Relaxed structures from a DFT study of one HF molecule in hydrogenated amorphous silicon, with 10% H (modelled as H12Si108)

They can include metastable forms, forms that only their symmetry keeps from distorting, and reference structures, such as a clean host or a free molecule. Many lattices were held, and may come from another functional. Learned potentials proposed many of the starting structures, and made any amorphous part.

A cell of the film with one added HF (1 F, 13 H and 108 Si atoms), relaxed in r2SCAN+rVV10:
122
Lattice="12.8895 0.1706 -0.2173 0.1676 13.565 -0.2378 -0.2162 -0.2357 13.3633" pbc="T T T"
H 11.988 3.518 -0.239
Si 12.385 2.086 -0.141
Si 4.004 8.964 0.121
Si 11.505 10.67 0.199
Si 4.782 13.231 0.181
Si 6.202 6.159 0.371
Si 8.463 5.281 0.556
H 11.014 7.048 0.566
Si 9.532 7.351 0.647
Si 0.88 11.088 0.69
H 11.267 13.482 1.04
Si 3.168 3.365 1.212
H 1.859 4.09 1.227
Si 7.215 9.919 1.194
Si 8.553 13.322 1.215
Si 6.553 12.131 1.325
H 12.16 7.581 1.386
Si 5.688 8.177 1.516
Si 7.126 1.819 1.726
Si 11.987 0.991 1.85
Si 4.801 4.948 1.801
F 12.907 7.995 1.803
Si 2.74 10.005 1.828
Si 3.172 13.38 1.9
Si 0.945 12.863 2.165
Si 8.189 3.781 2.342
Si 9.089 9.047 2.286
Si 10.884 10.551 2.522
H 10.884 6.528 2.942
Si 3.376 1.857 3.01
H 12.798 4.697 3.236
Si 9.663 12.587 3.163
Si 3.554 6.174 3.3
Si 3.878 11.636 3.266
Si 2.512 8.204 3.386
Si 6.43 4.743 3.523
Si 6.003 12.569 3.535
Si 5.604 1.423 3.597
Si 10.704 1.042 3.763
Si 4.915 8.155 3.77
Si 9.37 2.881 4.138
Si 10.505 6.737 4.372
Si 8.63 8.151 4.397
Si 12.413 10.378 4.388
Si 0.671 12.282 4.465
Si 6.663 6.874 4.623
Si 7.97 12.011 4.72
Si 0.425 4.627 4.856
Si 2.74 4.719 5.032
Si 2.726 2.313 5.224
Si 5.924 3.191 5.202
Si 1.09 8.409 5.243
Si 2.839 12.02 5.292
Si 10.101 4.69 5.381
Si 12.162 0.695 5.47
Si 12.509 6.833 5.537
Si 7.912 2.185 5.835
Si 8.627 10.044 5.853
Si 0.498 2.554 5.979
H 11.249 4.216 6.215
Si 10.943 10.698 6.197
Si 7.573 0.043 6.65
Si 3.369 0.485 6.678
Si 6.762 6.305 6.881
Si 3.326 10.414 6.921
Si 11.373 12.942 6.892
Si 2.759 8.111 7.032
Si 3.259 5.652 7.117
Si 5.308 4.494 7.154
Si 8.822 5.259 7.19
Si 5.453 -0.042 7.688
Si 12.096 7.306 7.84
Si 8.362 3.126 7.886
Si 12.123 9.653 7.916
Si 7.375 10.08 7.908
Si 5.274 11.257 8.052
Si 9.421 13.346 8.055
Si 1.293 10.697 8.205
Si 0.813 2.898 8.298
Si 1.92 0.849 8.642
Si 6.663 7.931 8.591
Si 0.352 12.783 8.56
Si 10.167 6.264 8.763
Si 6.3 3.34 8.955
Si 2.131 4.719 9.05
Si 9.77 1.887 9.212
Si 8.953 11.323 9.275
Si 2.576 7.993 9.437
Si 11.869 2.973 9.599
Si 5.508 1.208 9.682
Si 0.795 6.526 9.685
Si 8.272 6.936 9.94
Si 11.115 10.466 9.891
Si 4.857 7.624 10.092
Si 2.203 10.116 10.236
Si 4.345 11.012 10.217
Si 12.327 12.485 10.446
Si 7.207 4.869 10.493
Si 3.286 1.002 10.605
Si 10.897 4.943 10.591
H 12.547 2.194 10.689
Si 3.346 4.571 11.202
Si 6.962 0.516 11.433
Si 8.981 1.769 11.376
Si 12.296 6.752 11.384
Si 8.085 11.862 11.37
Si 5.322 5.779 11.456
Si 5.104 9.369 11.608
Si 3.416 12.599 11.571
Si 11.056 8.883 11.688
Si 8.964 4.089 11.844
Si 8.856 8.107 11.894
Si 1.317 11.544 11.904
Si 10.815 0.405 11.972
H 2.376 5.333 12.058
Si 7.291 9.809 12.255
Si 3.632 2.547 12.367
H 0.148 6.265 12.859
Si 9.847 12.325 12.894
H 2.85 7.653 13.022
H 0.735 1.556 13.119
Si 5.591 1.39 13.158

A cell of the film with one added HF (1 F, 13 H and 108 Si atoms), relaxed in r2SCAN+rVV10:
122
Lattice="12.8895 0.1706 -0.2173 0.1676 13.565 -0.2378 -0.2162 -0.2357 13.3633" pbc="T T T"
H 11.997 3.498 -0.236
Si 12.394 2.065 -0.144
Si 4.011 8.943 0.118
Si 11.512 10.64 0.196
Si 4.792 13.21 0.178
Si 6.205 6.134 0.367
Si 8.466 5.269 0.55
H 11.031 7.053 0.559
Si 9.562 7.323 0.628
Si 0.886 11.06 0.687
H 11.277 13.457 1.035
Si 3.173 3.342 1.21
H 1.863 4.064 1.226
Si 7.223 9.897 1.189
Si 8.562 13.299 1.211
Si 6.562 12.108 1.321
Si 5.696 8.154 1.51
Si 7.135 1.796 1.722
Si 11.999 0.965 1.845
Si 4.804 4.927 1.798
Si 2.747 9.978 1.828
Si 3.181 13.356 1.897
F 12.921 7.79 1.96
Si 0.954 12.836 2.161
Si 8.195 3.761 2.33
Si 9.099 9.017 2.266
H 12.214 7.295 2.353
Si 10.891 10.524 2.517
Si 3.384 1.834 3.008
H 10.93 6.532 2.961
H 12.808 4.697 3.246
Si 9.673 12.563 3.159
Si 3.565 6.154 3.301
Si 3.885 11.614 3.264
Si 2.517 8.18 3.39
Si 6.438 4.721 3.516
Si 6.011 12.546 3.531
Si 5.612 1.401 3.593
Si 10.714 1.02 3.757
Si 4.927 8.132 3.765
Si 9.376 2.859 4.124
Si 10.521 6.732 4.402
Si 8.638 8.137 4.383
Si 12.422 10.358 4.389
Si 0.681 12.261 4.462
Si 6.677 6.852 4.616
Si 7.979 11.991 4.716
Si 0.442 4.609 4.868
Si 2.756 4.699 5.035
Si 2.737 2.293 5.222
Si 5.933 3.171 5.197
Si 1.108 8.396 5.255
Si 2.848 11.999 5.291
Si 10.112 4.664 5.368
Si 12.169 0.674 5.467
Si 12.535 6.814 5.56
Si 7.923 2.167 5.828
Si 8.636 10.024 5.849
Si 0.51 2.53 5.979
H 11.263 4.194 6.201
Si 10.951 10.678 6.196
Si 7.584 0.025 6.646
Si 3.378 0.465 6.676
Si 6.774 6.286 6.874
Si 3.338 10.396 6.923
Si 11.383 12.922 6.891
Si 2.774 8.093 7.04
Si 3.273 5.633 7.121
Si 5.321 4.475 7.15
Si 8.838 5.245 7.18
Si 5.464 -0.059 7.685
Si 8.377 3.11 7.876
Si 12.107 7.292 7.856
Si 12.131 9.638 7.918
Si 7.385 10.061 7.905
Si 5.285 11.241 8.05
Si 9.431 13.327 8.052
Si 1.302 10.68 8.203
Si 0.822 2.88 8.298
Si 1.93 0.831 8.64
Si 6.671 7.912 8.585
Si 0.361 12.765 8.56
Si 10.177 6.244 8.764
Si 6.316 3.322 8.95
Si 2.139 4.702 9.05
Si 9.781 1.869 9.207
Si 8.963 11.304 9.272
Si 2.585 7.973 9.442
Si 11.878 2.956 9.599
Si 5.52 1.191 9.678
Si 0.804 6.506 9.699
Si 8.279 6.919 9.934
Si 11.123 10.446 9.894
Si 4.867 7.605 10.09
Si 2.211 10.098 10.234
Si 4.354 10.994 10.214
Si 12.336 12.466 10.445
Si 7.218 4.852 10.489
Si 3.297 0.983 10.602
Si 10.906 4.925 10.594
H 12.557 2.175 10.686
Si 3.354 4.551 11.2
Si 6.972 0.497 11.43
Si 8.989 1.751 11.371
Si 12.304 6.731 11.399
Si 8.094 11.843 11.367
Si 5.331 5.759 11.451
Si 5.111 9.351 11.606
Si 3.424 12.58 11.568
Si 11.06 8.858 11.688
Si 8.971 4.07 11.843
Si 8.857 8.087 11.889
Si 1.325 11.523 11.902
Si 10.822 0.386 11.97
H 2.387 5.315 12.058
Si 7.297 9.791 12.25
Si 3.641 2.527 12.366
H 0.151 6.248 12.876
Si 9.858 12.302 12.891
H 2.857 7.633 13.017
H 0.743 1.535 13.115
Si 5.599 1.369 13.155

A cell of the film with one added HF (1 F, 13 H and 108 Si atoms), relaxed in r2SCAN+rVV10:
122
Lattice="12.8895 0.1706 -0.2173 0.1676 13.565 -0.2378 -0.2162 -0.2357 13.3633" pbc="T T T"
Si 12.477 2.006 -0.211
Si 3.991 8.968 0.116
Si 11.494 10.66 0.195
Si 4.771 13.233 0.177
Si 6.198 6.159 0.371
Si 8.462 5.305 0.572
H 11.053 7.131 0.629
Si 9.573 7.353 0.661
Si 0.867 11.089 0.682
H 11.271 13.491 1.022
Si 3.156 3.359 1.206
H 1.838 4.069 1.22
Si 7.2 9.923 1.194
Si 8.545 13.326 1.207
Si 6.543 12.135 1.32
Si 5.673 8.178 1.507
F 11.232 4.384 1.646
Si 7.114 1.823 1.725
Si 11.999 1.004 1.817
Si 4.783 4.951 1.795
Si 2.725 10.006 1.825
Si 3.161 13.377 1.898
Si 0.934 12.859 2.164
Si 8.16 3.793 2.337
H 11.861 4.616 2.317
Si 9.068 9.045 2.28
Si 10.867 10.544 2.517
Si 3.372 1.855 3.006
H 10.972 6.663 2.968
Si 9.664 12.596 3.153
Si 3.536 6.17 3.297
Si 3.87 11.636 3.264
Si 2.495 8.209 3.393
H 0.06 4.635 3.487
Si 6.403 4.741 3.526
Si 5.999 12.57 3.531
Si 5.597 1.423 3.599
Si 10.705 1.062 3.729
Si 4.897 8.154 3.759
Si 9.353 2.887 4.118
Si 10.508 6.772 4.384
Si 8.611 8.16 4.396
Si 12.403 10.382 4.39
Si 0.664 12.283 4.461
Si 6.647 6.872 4.625
Si 7.971 12.02 4.715
Si 0.459 4.669 4.942
Si 2.771 4.725 5.061
Si 2.726 2.316 5.219
Si 5.919 3.189 5.209
Si 10.096 4.701 5.349
Si 1.084 8.422 5.258
Si 2.832 12.021 5.291
Si 12.143 0.699 5.453
Si 12.493 6.862 5.584
Si 7.918 2.191 5.832
Si 8.613 10.051 5.851
Si 0.498 2.547 5.971
H 11.244 4.222 6.182
Si 10.931 10.697 6.198
Si 7.572 0.05 6.647
Si 3.364 0.486 6.676
Si 6.768 6.307 6.884
Si 3.322 10.418 6.922
Si 11.363 12.946 6.884
Si 2.763 8.114 7.042
Si 3.28 5.66 7.142
Si 5.321 4.493 7.17
Si 8.836 5.269 7.179
Si 5.451 -0.037 7.685
Si 8.371 3.135 7.879
Si 12.092 7.315 7.879
Si 12.115 9.658 7.919
Si 7.369 10.084 7.909
Si 5.269 11.262 8.052
Si 9.416 13.35 8.056
Si 1.288 10.698 8.202
Si 0.809 2.903 8.292
Si 0.346 12.784 8.549
Si 1.915 0.852 8.637
Si 6.666 7.931 8.596
Si 10.166 6.259 8.78
Si 6.316 3.34 8.964
Si 2.127 4.723 9.055
Si 9.768 1.891 9.214
Si 8.947 11.325 9.275
Si 2.575 7.994 9.445
Si 11.869 2.972 9.597
Si 5.512 1.208 9.682
Si 0.796 6.527 9.711
Si 11.104 10.457 9.89
Si 8.27 6.935 9.953
Si 4.857 7.624 10.094
Si 2.199 10.118 10.233
Si 4.34 11.016 10.216
Si 12.314 12.472 10.429
Si 7.214 4.866 10.508
Si 3.284 1.004 10.599
Si 10.901 4.937 10.61
H 12.563 2.174 10.662
Si 3.342 4.573 11.204
Si 6.963 0.517 11.436
Si 8.983 1.773 11.381
Si 12.293 6.749 11.409
Si 8.078 11.859 11.371
Si 5.32 5.779 11.457
Si 5.098 9.373 11.607
Si 3.404 12.602 11.567
Si 11.044 8.876 11.688
Si 8.968 4.091 11.87
Si 8.847 8.1 11.913
Si 1.304 11.545 11.894
Si 10.81 0.389 11.953
H 2.374 5.334 12.063
Si 7.284 9.808 12.257
Si 3.627 2.547 12.363
H 0.138 6.273 12.891
Si 9.843 12.321 12.891
H 12.025 3.22 12.961
H 2.837 7.658 13.014
H 0.804 1.293 13.058
Si 5.583 1.389 13.156

A cell of the film with one added HF (1 F, 13 H and 108 Si atoms), relaxed in r2SCAN+rVV10:
122
Lattice="12.8895 0.1706 -0.2173 0.1676 13.565 -0.2378 -0.2162 -0.2357 13.3633" pbc="T T T"
Si 12.513 1.993 -0.218
Si 4.002 8.978 0.119
Si 11.508 10.67 0.198
Si 4.782 13.242 0.18
Si 6.2 6.169 0.37
Si 8.46 5.302 0.558
H 11.027 7.158 0.632
Si 9.526 7.379 0.659
Si 0.879 11.099 0.684
H 11.28 13.52 1.023
H 11.385 5.673 1.11
Si 3.162 3.37 1.208
H 1.847 4.083 1.218
Si 7.208 9.936 1.195
Si 8.559 13.334 1.21
F 11.566 4.768 1.322
Si 6.554 12.147 1.322
Si 5.684 8.189 1.512
Si 7.127 1.831 1.724
Si 12.014 1.025 1.823
Si 4.793 4.957 1.797
Si 2.737 10.015 1.829
Si 3.17 13.387 1.9
Si 0.942 12.868 2.169
Si 8.182 3.798 2.335
Si 9.072 9.067 2.296
Si 10.882 10.555 2.521
Si 3.378 1.866 3.01
H 10.979 6.697 2.974
Si 9.68 12.609 3.157
H 12.811 4.726 3.279
Si 3.549 6.177 3.3
Si 3.881 11.647 3.267
Si 2.506 8.214 3.394
Si 6.422 4.75 3.522
Si 6.01 12.582 3.534
Si 5.606 1.434 3.596
Si 10.725 1.073 3.737
Si 4.91 8.168 3.764
Si 9.372 2.897 4.12
Si 10.524 6.789 4.391
Si 8.622 8.17 4.407
Si 12.417 10.385 4.394
Si 0.674 12.289 4.466
Si 6.657 6.881 4.626
Si 7.983 12.032 4.716
Si 0.437 4.646 4.892
Si 2.751 4.73 5.048
Si 2.734 2.323 5.225
Si 5.93 3.199 5.205
Si 10.106 4.716 5.343
Si 1.093 8.419 5.259
Si 2.843 12.028 5.294
Si 12.163 0.71 5.461
Si 12.518 6.843 5.583
Si 7.927 2.2 5.828
Si 8.623 10.064 5.854
Si 0.509 2.563 5.987
H 11.258 4.237 6.169
Si 10.942 10.704 6.199
Si 7.583 0.06 6.649
Si 3.376 0.493 6.679
Si 6.776 6.313 6.883
Si 3.334 10.422 6.922
Si 11.376 12.952 6.883
Si 2.776 8.117 7.039
Si 3.279 5.66 7.129
Si 5.325 4.501 7.161
Si 8.847 5.275 7.176
Si 5.462 -0.032 7.686
Si 8.381 3.143 7.876
Si 12.107 7.317 7.872
Si 12.126 9.659 7.917
Si 7.38 10.092 7.911
Si 5.28 11.268 8.052
Si 9.429 13.356 8.054
Si 1.298 10.702 8.202
Si 0.826 2.903 8.301
Si 0.359 12.788 8.55
Si 1.93 0.854 8.643
Si 6.676 7.938 8.594
Si 10.179 6.265 8.775
Si 6.322 3.347 8.956
Si 2.14 4.726 9.055
Si 9.779 1.898 9.21
Si 8.959 11.332 9.275
Si 2.588 8 9.443
Si 11.882 2.973 9.598
Si 5.522 1.215 9.682
Si 0.81 6.532 9.708
Si 8.28 6.938 9.946
Si 11.116 10.462 9.888
Si 4.868 7.631 10.093
Si 2.209 10.123 10.234
Si 4.351 11.023 10.216
Si 12.327 12.474 10.428
Si 7.22 4.872 10.501
Si 3.297 1.009 10.605
Si 10.913 4.94 10.604
H 12.566 2.171 10.666
Si 3.352 4.578 11.204
Si 6.975 0.526 11.436
Si 8.998 1.776 11.38
Si 12.304 6.755 11.403
Si 8.091 11.869 11.371
Si 5.33 5.785 11.454
Si 5.108 9.379 11.607
Si 3.418 12.607 11.57
Si 11.059 8.885 11.691
Si 8.977 4.095 11.858
Si 8.857 8.116 11.899
Si 1.317 11.55 11.896
Si 10.827 0.391 11.955
H 2.385 5.34 12.063
Si 7.293 9.82 12.257
Si 3.638 2.554 12.366
H 12.1 3.207 12.931
H 0.138 6.274 12.891
Si 9.854 12.329 12.892
H 2.85 7.665 13.018
H 0.832 1.234 13.061
Si 5.594 1.398 13.157

A cell of the film with one added HF (1 F, 13 H and 108 Si atoms), relaxed in r2SCAN+rVV10:
122
Lattice="12.8895 0.1706 -0.2173 0.1676 13.565 -0.2378 -0.2162 -0.2357 13.3633" pbc="T T T"
H 12.023 3.499 -0.218
Si 12.416 2.066 -0.123
Si 4.018 8.946 0.12
Si 11.528 10.636 0.221
Si 4.803 13.217 0.203
Si 6.234 6.105 0.358
Si 8.506 5.269 0.57
H 11.085 7.095 0.643
Si 9.605 7.328 0.673
Si 0.901 11.059 0.716
H 11.288 13.47 1.058
Si 3.192 3.322 1.211
H 1.889 4.057 1.228
Si 7.239 9.896 1.211
Si 8.579 13.29 1.232
Si 6.574 12.107 1.331
Si 5.725 8.132 1.46
Si 7.154 1.787 1.735
Si 4.832 4.899 1.799
Si 2.774 9.98 1.849
Si 12.018 0.972 1.868
Si 3.186 13.362 1.913
Si 0.965 12.836 2.189
Si 8.224 3.746 2.338
Si 9.105 9.018 2.301
Si 10.902 10.52 2.543
Si 3.399 1.835 3.028
H 10.966 6.587 2.969
Si 9.697 12.571 3.184
H 12.814 4.681 3.278
Si 3.475 6.067 3.26
Si 3.898 11.638 3.286
Si 2.506 8.149 3.378
Si 6.462 4.685 3.524
Si 6.039 12.55 3.539
Si 5.628 1.395 3.604
Si 4.917 7.937 3.66
Si 10.737 1.025 3.781
Si 9.392 2.857 4.147
Si 10.534 6.736 4.392
Si 8.647 8.145 4.421
Si 12.446 10.353 4.41
Si 0.701 12.259 4.49
Si 6.719 6.799 4.624
Si 8.008 11.996 4.735
Si 0.431 4.601 4.902
H 5.37 9.421 4.902
Si 2.745 4.68 5.071
Si 2.741 2.283 5.242
Si 5.949 3.155 5.217
Si 1.12 8.382 5.267
Si 2.866 11.998 5.325
Si 10.116 4.678 5.377
Si 12.182 0.664 5.496
F 5.742 10.096 5.526
Si 12.528 6.814 5.582
Si 7.942 2.159 5.85
Si 8.659 10.039 5.886
Si 0.516 2.52 6.006
H 11.264 4.197 6.208
Si 10.976 10.664 6.222
Si 7.602 0.019 6.67
Si 3.395 0.464 6.699
Si 6.788 6.283 6.897
Si 11.399 12.909 6.917
Si 3.348 10.418 6.982
Si 3.295 5.642 7.136
Si 2.799 8.105 7.055
Si 5.337 4.468 7.167
Si 8.855 5.243 7.202
Si 5.648 13.5 7.468
Si 8.397 3.107 7.894
Si 12.127 7.29 7.88
Si 7.412 10.08 7.947
Si 12.151 9.633 7.951
Si 5.3 11.248 8.117
Si 9.448 13.319 8.078
Si 1.312 10.678 8.24
Si 0.841 2.876 8.32
Si 6.696 7.921 8.603
Si 0.375 12.764 8.589
Si 1.946 0.827 8.661
Si 10.196 6.244 8.784
Si 6.335 3.314 8.966
Si 2.157 4.701 9.062
Si 9.801 1.864 9.225
Si 8.989 11.3 9.31
Si 2.603 7.975 9.459
Si 11.897 2.953 9.62
Si 5.541 1.184 9.697
Si 0.826 6.505 9.719
Si 11.145 10.446 9.923
Si 8.3 6.919 9.956
Si 4.889 7.61 10.104
Si 2.234 10.098 10.266
Si 4.372 11.01 10.265
Si 7.243 4.847 10.498
Si 12.352 12.466 10.473
Si 3.317 0.974 10.616
Si 10.926 4.922 10.612
H 12.574 2.172 10.709
Si 3.374 4.546 11.208
Si 6.992 0.491 11.449
Si 9.009 1.747 11.389
Si 5.351 5.75 11.448
Si 12.324 6.727 11.418
Si 8.117 11.839 11.398
Si 5.135 9.352 11.626
Si 3.427 12.586 11.608
Si 11.08 8.855 11.711
Si 8.993 4.067 11.859
Si 8.883 8.075 11.923
Si 1.336 11.519 11.931
Si 10.842 0.387 11.994
H 2.412 5.312 12.07
Si 7.323 9.783 12.274
Si 3.661 2.521 12.369
H 0.17 6.242 12.897
Si 9.879 12.303 12.917
H 2.857 7.643 13.017
H 0.764 1.529 13.133
Si 5.619 1.367 13.169

A cell of the film with one added HF (1 F, 13 H and 108 Si atoms), relaxed in r2SCAN+rVV10:
122
Lattice="12.8895 0.1706 -0.2173 0.1676 13.565 -0.2378 -0.2162 -0.2357 13.3633" pbc="T T T"
Si 12.361 2.079 -0.168
Si 3.966 8.971 0.106
Si 11.465 10.665 0.174
Si 4.734 13.245 0.159
Si 6.182 6.175 0.368
Si 8.446 5.309 0.562
H 11.04 7.133 0.607
Si 9.559 7.36 0.631
Si 0.835 11.095 0.668
H 11.216 13.499 1.018
Si 3.129 3.384 1.187
H 1.825 4.116 1.188
Si 7.169 9.94 1.16
Si 8.514 13.338 1.178
Si 6.511 12.151 1.29
Si 5.651 8.193 1.503
Si 7.086 1.836 1.699
Si 11.945 1.002 1.826
Si 4.767 4.962 1.783
Si 2.697 10.014 1.811
Si 3.124 13.399 1.877
Si 0.899 12.872 2.143
Si 9.044 9.066 2.222
Si 8.144 3.796 2.329
Si 10.838 10.562 2.496
H 10.906 6.605 2.945
Si 3.322 1.88 2.988
Si 9.627 12.618 3.128
H 12.768 4.718 3.24
Si 3.832 11.656 3.243
Si 3.512 6.18 3.282
Si 2.469 8.219 3.385
Si 6.389 4.76 3.514
Si 5.95 12.609 3.491
Si 5.551 1.451 3.563
Si 10.669 1.069 3.742
Si 4.872 8.157 3.757
Si 9.327 2.9 4.121
Si 8.575 8.215 4.327
Si 10.464 6.795 4.36
Si 12.37 10.392 4.371
Si 0.631 12.294 4.441
Si 6.642 6.89 4.613
Si 7.913 12.075 4.664
Si 0.389 4.649 4.863
Si 2.707 4.735 5.026
Si 2.687 2.328 5.209
Si 5.883 3.203 5.186
Si 1.041 8.418 5.243
Si 10.057 4.726 5.344
Si 2.797 12.03 5.273
Si 12.125 0.709 5.45
Si 12.459 6.842 5.563
Si 7.872 2.2 5.817
Si 8.542 10.122 5.775
Si 0.462 2.568 5.972
H 11.227 4.239 6.141
Si 10.886 10.715 6.168
Si 7.532 0.062 6.631
Si 3.329 0.495 6.657
Si 6.758 6.31 6.88
Si 3.278 10.428 6.908
Si 11.339 12.948 6.867
Si 2.729 8.121 7.023
Si 5.295 4.501 7.148
Si 3.245 5.667 7.106
H 8.891 7.43 7.147
Si 8.83 5.204 7.219
F 9.466 8.206 7.157
Si 5.411 -0.027 7.668
Si 8.316 3.09 7.887
Si 12.084 7.278 7.882
Si 12.073 9.643 7.89
Si 7.308 10.111 7.855
Si 5.219 11.276 8.041
Si 9.387 13.347 8.032
Si 1.239 10.692 8.188
Si 0.785 2.906 8.29
Si 0.315 12.785 8.54
Si 1.883 0.851 8.621
Si 6.651 7.946 8.597
Si 10.198 6.161 8.84
Si 6.265 3.344 8.961
Si 2.122 4.717 9.039
Si 9.746 1.875 9.214
Si 8.907 11.321 9.236
Si 2.558 7.995 9.429
Si 11.859 2.941 9.614
Si 5.465 1.21 9.668
Si 0.795 6.516 9.701
Si 8.269 6.913 9.938
Si 11.07 10.461 9.863
Si 4.837 7.627 10.083
Si 2.161 10.117 10.217
Si 4.298 11.024 10.204
Si 12.282 12.48 10.419
Si 7.185 4.865 10.501
Si 3.242 1.007 10.588
H 12.547 2.107 10.654
Si 10.912 4.882 10.673
Si 3.329 4.575 11.189
Si 8.048 11.856 11.337
Si 6.921 0.509 11.414
Si 8.94 1.76 11.373
Si 12.289 6.747 11.405
Si 5.301 5.788 11.454
Si 5.065 9.38 11.59
Si 3.364 12.607 11.555
Si 11.021 8.878 11.663
Si 8.929 4.074 11.867
Si 8.825 8.098 11.887
Si 1.27 11.545 11.881
Si 10.782 0.4 11.953
H 2.351 5.333 12.042
Si 7.257 9.806 12.225
Si 3.598 2.552 12.348
H 0.143 6.316 12.892
Si 9.807 12.321 12.864
H 2.816 7.656 13.007
Si 5.552 1.395 13.134
H 0.71 1.533 13.099
H 11.762 3.279 13.09

A cell of the film with one added HF (1 F, 13 H and 108 Si atoms), relaxed in r2SCAN+rVV10:
122
Lattice="13.5731 0.2809 -0.1255 0.2768 13.2642 -0.0296 -0.1275 -0.0315 12.9481" pbc="T T T"
Si 12.761 11.521 0.026
Si 0.359 1.564 0.102
Si 2.944 10.122 0.093
H 11.312 1.024 0.165
H 12.354 10.098 0.157
Si 1.533 3.51 0.355
Si 7.267 3.379 0.475
Si 10.766 2.33 0.629
H 12.473 7.909 0.567
H 11.872 3.319 0.733
Si 8.755 8.702 1.04
Si 6.85 7.279 1.133
Si 0.285 7.328 1.158
Si 9.038 12.715 1.189
Si 3.383 2.329 1.266
Si 7.633 10.777 1.345
Si 7.15 1.159 1.391
H 11.908 5.934 1.84
Si 0.865 5.167 1.872
Si 3.125 5.794 1.875
Si 7.452 5.125 1.975
Si 2.934 11.344 2.137
Si 12.789 12.331 2.224
Si 0.186 0.793 2.393
H 11.409 9.57 2.427
Si 2.599 0.473 2.503
Si 10.337 8.586 2.782
Si 10.413 1.943 2.862
Si 3.944 3.919 2.927
Si 10.539 12.865 2.936
Si 11.18 6.407 3.048
Si 1.096 8.523 2.999
Si 5.704 8.087 3.073
Si 3.36 7.661 3.207
Si 0.926 10.806 3.311
Si 6.537 10.258 3.399
Si 9.304 5.187 3.469
Si 6.543 0.771 3.62
Si 5.98 4.591 3.719
Si 12.569 2.455 3.766
Si 4.439 11.069 3.894
Si 0.276 4.18 4.019
Si 4.327 0.114 4.175
Si 9.111 3.037 4.434
Si 8.787 12.8 4.583
Si 6.824 2.769 4.803
Si 2.536 4.089 4.838
Si 6.354 6.631 4.814
Si 12.585 6.155 4.922
Si 0.604 7.515 5.012
Si 9.566 8.923 4.986
Si 8.645 6.69 5.121
Si 2.704 6.537 5.186
Si 7.944 10.649 5.261
Si 1.189 11.099 5.659
Si 9.623 1.224 5.876
Si 11.966 1.481 5.882
Si 3.454 10.377 5.922
Si 4.42 0.682 6.435
Si 11.363 9.019 6.563
Si 0.133 9.174 6.579
Si 3.031 2.617 6.659
Si 3.554 8.11 6.687
Si 0.361 13.056 6.776
Si 5.591 7.172 6.911
Si 6.182 2.173 7.044
Si 11.628 6.713 7.032
Si 9.413 5.963 7.18
F 1.305 5.176 7.31
Si 6.837 10.784 7.412
Si 4.603 11.759 7.465
Si 1.365 1.555 7.814
Si 8.39 1.832 7.765
Si 11.555 2.644 7.922
H 0.851 4.721 8.026
Si 4.515 3.43 8.259
Si 9.546 3.833 8.265
Si 6.579 8.657 8.381
Si 10.23 9.561 8.538
Si 4.802 5.737 8.608
Si 8.708 7.717 8.576
Si 0.896 8.451 8.78
Si 3.177 7.591 8.937
Si 8.621 11.307 8.862
Si 13.43 12.736 8.856
Si 13.519 3.136 9.049
Si 12.772 7.161 9.117
Si 8.931 0.293 9.425
Si 11.276 0.849 9.538
Si 3.31 11.575 9.459
Si 1.666 0.226 9.676
Si 1.106 10.603 9.733
Si 0.224 4.981 10.202
Si 4.959 8.576 10.233
Si 6.363 5.604 10.445
Si 11.331 8.644 10.405
Si 9.736 4.555 10.513
Si 3.947 2.955 10.566
Si 8.512 6.529 10.551
Si 7.586 1.443 11.016
Si 12.492 2.23 11.014
Si 8.317 10.464 11.04
H 12.335 9.523 11.065
Si 6.162 3.427 11.233
Si 11.939 4.502 11.274
H 1.189 8.217 11.26
Si 4.392 10.542 11.321
Si 2.28 4.516 11.385
H 9.467 11.219 11.636
Si 9.302 8.382 11.717
Si 1.8 0.215 11.969
Si 5.452 7.038 12.019
Si 1.146 11.296 12.003
Si 8.992 2.961 12.111
H 11.631 12.159 12.094
Si 3.914 1.217 12.177
Si 6.444 11.212 12.243
Si 6.052 0.269 12.401
H 11.902 5.096 12.642
Si 3.328 6.258 12.568
Si 1.809 7.997 12.613
H 9.529 12.745 12.785
